Relaxed point defects in Te3Mg2K2 (I-4m2)

Each is one defect in a periodic cell, named by the atoms that it adds and removes. Nearby atoms may have rearranged, and its site needn't be the most stable one. Unless it was free, the lattice is the bulk crystal's, which may come from another functional.

Sb in place of one Te atom (K14Mg14SbTe20, charge +1), relaxed in r2SCAN+rVV10:
49
Lattice="-9.3675 4.6838 0 -2.3419 -2.3419 -10.9798 -4.6838 -14.0513 0" pbc="T T T"
Te -11.567 -11.765 -10.872
Te -11.69 -6.991 -10.945
Te -7.166 -11.561 -10.84
Mg -11.512 0.083 -9.653
Mg -7.004 -4.641 -9.551
Mg -11.677 -4.602 -9.473
Mg -6.829 -0.077 -9.452
Mg -6.943 -13.933 -9.391
Mg -11.698 -9.351 -9.443
Mg -7.074 -9.231 -9.381
Te -4.541 -4.552 -8.09
Te -9.275 0.014 -7.943
Te -9.267 -14.102 -7.774
Te -13.992 -9.322 -7.764
Te -4.663 -9.263 -7.816
Te -9.331 -4.618 -7.826
Te -9.39 -9.27 -7.73
K -11.635 -11.735 -6.809
K -7.037 -11.63 -6.76
K -11.726 -6.94 -6.84
K -6.982 -6.908 -6.75
K -6.96 -2.355 -6.772
K -11.683 -2.232 -6.822
K -2.224 -2.361 -6.744
K -4.684 -4.743 -4.322
K -9.402 -0.117 -4.291
K -4.654 -0.095 -4.312
K -14.026 -9.486 -4.214
K -4.704 -9.398 -4.229
K -9.456 -4.671 -4.208
K -9.558 -9.353 -4.144
Te -7.103 -11.671 -3.286
Te -7.16 -7.048 -3.194
Te -7.03 -2.443 -3.246
Te -2.347 -2.409 -3.206
Te -7.025 2.144 -3.248
Te -11.782 -2.425 -3.118
Te -12.163 -7.415 -2.221
Mg -2.359 0.028 -1.666
Mg -7.026 -9.413 -1.564
Mg -7.001 -0.167 -1.596
Mg -7.042 -4.721 -1.55
Mg -2.36 -4.688 -1.517
Mg -11.536 -10.122 -1.177
Mg -11.818 -4.558 -1.21
Sb -13.946 -8.906 -0.358
Te -9.33 0.023 -0.089
Te -4.66 0.014 -0.099
Te -4.713 -4.658 -0.034

Sb in place of one Te atom (K14Mg14SbTe20, atomic moments summing to 0.5 μB), relaxed in r2SCAN+rVV10:
49
Lattice="-9.3675 4.6838 0 -2.3419 -2.3419 -10.9798 -4.6838 -14.0513 0" pbc="T T T"
Te -7.016 -11.647 -10.965
Te -11.645 -11.696 -10.93
Mg -11.598 -0.035 -9.601
Mg -6.979 -13.992 -9.461
Mg -7.041 -4.682 -9.499
Mg -6.952 -0.005 -9.465
Mg -11.701 -9.341 -9.427
Mg -7.028 -9.332 -9.439
Mg -11.701 -4.708 -9.449
Te -4.626 -4.653 -7.953
Te -9.33 -0.005 -7.864
Te -9.34 -14.037 -7.791
Te -14.016 -9.321 -7.763
Te -9.354 -9.338 -7.782
Te -4.672 -9.346 -7.802
Te -9.357 -4.679 -7.809
K -11.695 -2.313 -6.777
K -6.991 -2.346 -6.763
K -2.302 -2.338 -6.795
K -11.694 -11.699 -6.741
K -7.023 -11.689 -6.717
K -11.702 -7.007 -6.668
K -7.002 -6.994 -6.739
K -4.688 -4.707 -4.301
K -9.368 -0.021 -4.272
K -14.05 -9.403 -4.18
K -9.383 -9.385 -4.207
K -4.682 -9.402 -4.227
K -9.388 -4.708 -4.227
K -4.677 -0.026 -4.245
Te -7.032 -7.04 -3.171
Te -11.725 -2.363 -3.192
Te -7.029 -2.374 -3.197
Te -2.367 -2.387 -3.212
Te -7.019 2.303 -3.16
Te -7.037 -11.729 -3.145
Te -11.741 -7.079 -3.036
Mg -2.357 -4.701 -1.551
Mg -7.003 -9.388 -1.511
Mg -11.709 -4.667 -1.491
Mg -7.02 -4.699 -1.533
Mg -2.39 -0.072 -1.49
Mg -7.045 -0.047 -1.546
Mg -11.668 -9.493 -1.395
Sb -4.743 -13.956 -0.008
Te -9.355 -4.686 -0.003
Te -4.686 -4.683 -0.015
Te -9.38 -0.068 -0.042
Te -4.739 0 -0.004
